Relaxed structures: Fm-3m Ca(100) on Im-3m V(100)

5 cells of Ca(100) on 9 of V(100), with [031] along [001]; the film is strained by +1.8% and +1.8% in the plane and −2.7% along its normal. The learned potential PET-MAD placed the film on the substrate, for up to three pairs of terminations. DFT then relaxed up to 6 Å on each side of the interface, with the rest of the substrate held and the rest of the film rigid, and the same atoms of each slab alone.

The interface (Ca25V72), relaxed in r2SCAN+rVV10:
97
Lattice="8.9367 0 0 0 8.9367 0 0 0 38.4" pbc="T T F"
V 1.486 1.482 7.622
V 4.465 1.482 7.622
V 7.444 1.482 7.622
V 1.486 4.461 7.622
V 4.465 4.461 7.622
V 7.444 4.461 7.622
V 1.486 7.44 7.622
V 4.465 7.44 7.622
V 7.444 7.44 7.622
V -0.001 2.973 8.958
V 2.978 2.973 8.958
V 5.957 2.973 8.958
V -0.001 5.952 8.958
V 2.978 5.952 8.958
V 5.957 5.952 8.958
V -0.001 8.931 8.958
V 2.978 8.931 8.958
V 5.957 8.931 8.958
V 1.489 1.487 10.456
V 4.468 1.487 10.456
V 7.446 1.487 10.456
V 1.489 4.466 10.456
V 4.468 4.466 10.456
V 7.446 4.466 10.456
V 1.489 7.445 10.456
V 4.468 7.445 10.456
V 7.446 7.445 10.456
V 0 2.977 11.982
V 2.979 2.977 11.982
V 5.958 2.977 11.982
V 0 5.956 11.982
V 2.979 5.956 11.982
V 5.958 5.956 11.982
V 0 8.935 11.982
V 2.979 8.935 11.982
V 5.958 8.935 11.982
V 1.5 1.504 13.431
V 4.466 1.468 13.437
V 7.445 1.494 13.422
V 1.476 4.48 13.449
V 4.478 4.469 13.388
V 7.483 4.465 13.443
V 1.512 7.442 13.435
V 7.447 7.437 13.424
V 4.481 7.473 13.446
V 0.024 0.003 14.894
V 2.978 2.972 14.902
V 5.994 2.957 14.893
V 2.973 5.981 14.917
V 6.009 5.988 14.905
V 2.98 0.022 14.983
V 5.967 -0.001 14.952
V 0.02 2.986 14.972
V 0.043 5.97 14.977
V 4.508 4.481 16.251
V 7.456 1.586 16.428
V 7.412 7.44 16.449
V 1.587 1.509 16.462
V 4.448 1.494 16.482
V 7.511 4.437 16.497
V 1.524 4.538 16.49
V 1.528 7.408 16.485
V 4.556 7.477 16.484
V 8.891 0.014 17.488
V 6.098 0.33 17.833
V 0.351 2.912 17.821
V 5.673 3.014 17.778
V 3.04 3.327 17.784
V 6.039 5.61 17.776
V 3.399 6.006 17.779
V 2.994 8.719 17.84
V 8.744 6.082 17.873
Ca 5.578 7.27 20.147
Ca 3.873 1.747 20.225
Ca 7.4 3.629 20.159
Ca 1.875 5.318 20.201
Ca 0.38 0.066 20.283
Ca 6.53 0.935 22.946
Ca 4.722 4.514 22.902
Ca 8.274 6.296 22.936
Ca 1.155 2.721 22.963
Ca 2.954 8.052 22.953
Ca 0.26 0.035 25.592
Ca 3.835 1.823 25.592
Ca 7.41 3.61 25.592
Ca 2.048 5.397 25.592
Ca 5.622 7.185 25.592
Ca 6.516 0.924 28.274
Ca 1.154 2.711 28.274
Ca 4.729 4.498 28.274
Ca 8.304 6.286 28.274
Ca 2.942 8.073 28.274
Ca 0.264 0.024 30.887
Ca 3.839 1.811 30.887
Ca 7.414 3.598 30.887
Ca 2.051 5.386 30.887
Ca 5.626 7.173 30.887

The strained slab of Fm-3m Ca(100) alone (Ca25), relaxed in r2SCAN+rVV10:
25
Lattice="8.9367 0 0 0 8.9367 0 0 0 24" pbc="T T F"
Ca 0.356 0.049 6.705
Ca 3.931 1.836 6.705
Ca 7.505 3.624 6.705
Ca 2.143 5.411 6.705
Ca 5.718 7.198 6.705
Ca 6.608 0.949 9.318
Ca 1.246 2.736 9.318
Ca 4.821 4.524 9.318
Ca 8.395 6.311 9.318
Ca 3.033 8.098 9.318
Ca 0.352 0.061 11.999
Ca 3.927 1.848 11.999
Ca 7.501 3.636 11.999
Ca 2.139 5.423 11.999
Ca 5.714 7.21 11.999
Ca 6.608 0.949 14.682
Ca 1.246 2.737 14.682
Ca 4.821 4.524 14.682
Ca 8.395 6.311 14.682
Ca 3.033 8.099 14.682
Ca 0.356 0.049 17.295
Ca 3.93 1.837 17.295
Ca 7.505 3.624 17.295
Ca 2.143 5.411 17.295
Ca 5.718 7.199 17.295
